Relaxed structures: P63/mmc Pr(0001) on P63/mmc Mg(0001)

9 cells of Pr(0001) on 13 of Mg(0001), with [2-1-10] along [7-5-20]; the film is strained by +1.3% and +1.3% in the plane and −1.6% along its normal. The learned potential PET-MAD placed the film on the substrate, for up to three pairs of terminations. DFT then relaxed up to 6 Å on each side of the interface, with the rest of the substrate held and the rest of the film rigid, and the same atoms of each slab alone.

The interface (Mg65Pr36), relaxed in r2SCAN+rVV10:
101
Lattice="-3.1418 10.8834 0 -7.8544 -8.1625 0 0 0 35.84" pbc="T T F"
Mg -7.854 -4.534 7.011
Mg -4.713 -4.534 7.011
Mg -9.425 -1.814 7.011
Mg -6.283 -1.814 7.011
Mg -3.142 -1.814 7.011
Mg -7.854 0.907 7.011
Mg -4.713 0.907 7.011
Mg -1.571 0.907 7.011
Mg -9.425 3.628 7.011
Mg -6.283 3.628 7.011
Mg -3.142 3.628 7.011
Mg -4.713 6.349 7.011
Mg -3.142 9.07 7.011
Mg -7.853 -6.35 9.627
Mg -6.282 -3.629 9.627
Mg -7.853 -0.908 9.627
Mg -4.711 -0.908 9.627
Mg -1.57 -0.908 9.627
Mg -9.424 1.813 9.627
Mg -6.282 1.813 9.627
Mg -3.14 1.813 9.627
Mg -7.853 4.534 9.627
Mg -4.711 4.534 9.627
Mg -1.57 4.534 9.627
Mg -6.282 7.254 9.627
Mg -3.14 7.254 9.627
Mg -7.854 -4.535 12.224
Mg -4.713 -4.535 12.224
Mg -9.425 -1.814 12.224
Mg -6.284 -1.814 12.224
Mg -3.142 -1.814 12.224
Mg -7.854 0.907 12.224
Mg -4.713 0.907 12.224
Mg -1.571 0.907 12.224
Mg -9.425 3.628 12.224
Mg -6.284 3.628 12.224
Mg -3.142 3.628 12.224
Mg -4.713 6.349 12.224
Mg -3.142 9.069 12.224
Mg -6.261 -3.667 14.724
Mg -7.886 -0.938 14.725
Mg -4.7 -0.873 14.72
Mg -7.855 -6.38 14.821
Mg -1.556 -0.888 14.824
Mg -9.458 1.809 14.813
Mg -6.358 1.833 14.822
Mg -1.561 4.456 14.841
Mg -3.173 1.795 14.854
Mg -4.729 4.527 14.906
Mg -7.872 4.558 14.875
Mg -3.111 7.225 14.881
Mg -6.238 7.298 14.854
Mg -6.243 -1.843 17.07
Mg -7.589 -4.622 17.405
Mg -4.541 -4.397 17.436
Mg -9.31 -2.076 17.438
Mg -3.199 -1.587 17.391
Mg -8.035 0.685 17.354
Mg -4.96 0.94 17.373
Mg -1.564 0.994 17.495
Mg -9.386 3.51 17.508
Mg -3.184 3.54 17.534
Mg -6.371 3.641 17.547
Mg -3.24 9.018 17.489
Mg -4.627 6.336 17.564
Pr -6.404 -1.888 20.232
Pr -0.103 -0.072 20.426
Pr -3.682 0.84 20.367
Pr -7.411 1.766 20.387
Pr -1.187 3.579 20.385
Pr -8.485 5.289 20.403
Pr -2.264 7.247 20.406
Pr -5.868 8.018 20.394
Pr -4.799 4.46 20.482
Pr -5.85 0.216 23.236
Pr -7.469 -6.106 23.323
Pr -4.863 -3.406 23.253
Pr -8.498 -2.454 23.274
Pr -2.204 -0.716 23.329
Pr -9.531 1.146 23.33
Pr -3.237 2.931 23.323
Pr -4.32 6.567 23.346
Pr -6.924 3.843 23.353
Pr -5.518 -5.352 26.458
Pr -2.9 -2.631 26.458
Pr -6.565 -1.724 26.458
Pr -0.281 0.09 26.458
Pr -3.947 0.997 26.458
Pr -7.612 1.904 26.458
Pr -1.329 3.718 26.458
Pr -4.994 4.625 26.458
Pr -2.376 7.345 26.458
Pr -7.635 -5.957 29.208
Pr -5.016 -3.236 29.208
Pr -8.682 -2.329 29.208
Pr -2.398 -0.515 29.208
Pr -6.064 0.392 29.208
Pr -9.729 1.299 29.208
Pr -3.446 3.113 29.208
Pr -7.111 4.02 29.208
Pr -4.493 6.741 29.208

The strained slab of P63/mmc Pr(0001) alone (Pr36), relaxed in r2SCAN+rVV10:
36
Lattice="-3.1418 10.8834 0 -7.8544 -8.1625 0 0 0 21.6" pbc="T T F"
Pr -6.096 -5.71 6.293
Pr -3.477 -2.991 6.294
Pr -7.142 -2.084 6.294
Pr -0.858 -0.269 6.291
Pr -4.526 0.639 6.292
Pr -8.189 1.545 6.293
Pr -1.907 3.359 6.293
Pr -5.571 4.265 6.291
Pr -2.955 6.986 6.293
Pr -8.186 -6.297 9.129
Pr -5.566 -3.577 9.133
Pr -9.233 -2.671 9.14
Pr -2.949 -0.857 9.141
Pr -6.615 0.052 9.129
Pr -10.279 0.958 9.133
Pr -3.995 2.772 9.133
Pr -7.662 3.678 9.142
Pr -5.044 6.4 9.13
Pr -6.074 -5.632 12.294
Pr -3.456 -2.911 12.294
Pr -7.121 -2.004 12.294
Pr -0.838 -0.19 12.294
Pr -4.503 0.717 12.294
Pr -8.168 1.624 12.294
Pr -1.885 3.438 12.294
Pr -5.55 4.345 12.294
Pr -2.932 7.065 12.294
Pr -8.191 -6.237 15.043
Pr -5.572 -3.516 15.043
Pr -9.238 -2.609 15.043
Pr -2.954 -0.795 15.043
Pr -6.62 0.112 15.043
Pr -10.285 1.019 15.043
Pr -4.002 2.833 15.043
Pr -7.667 3.74 15.043
Pr -5.049 6.461 15.043
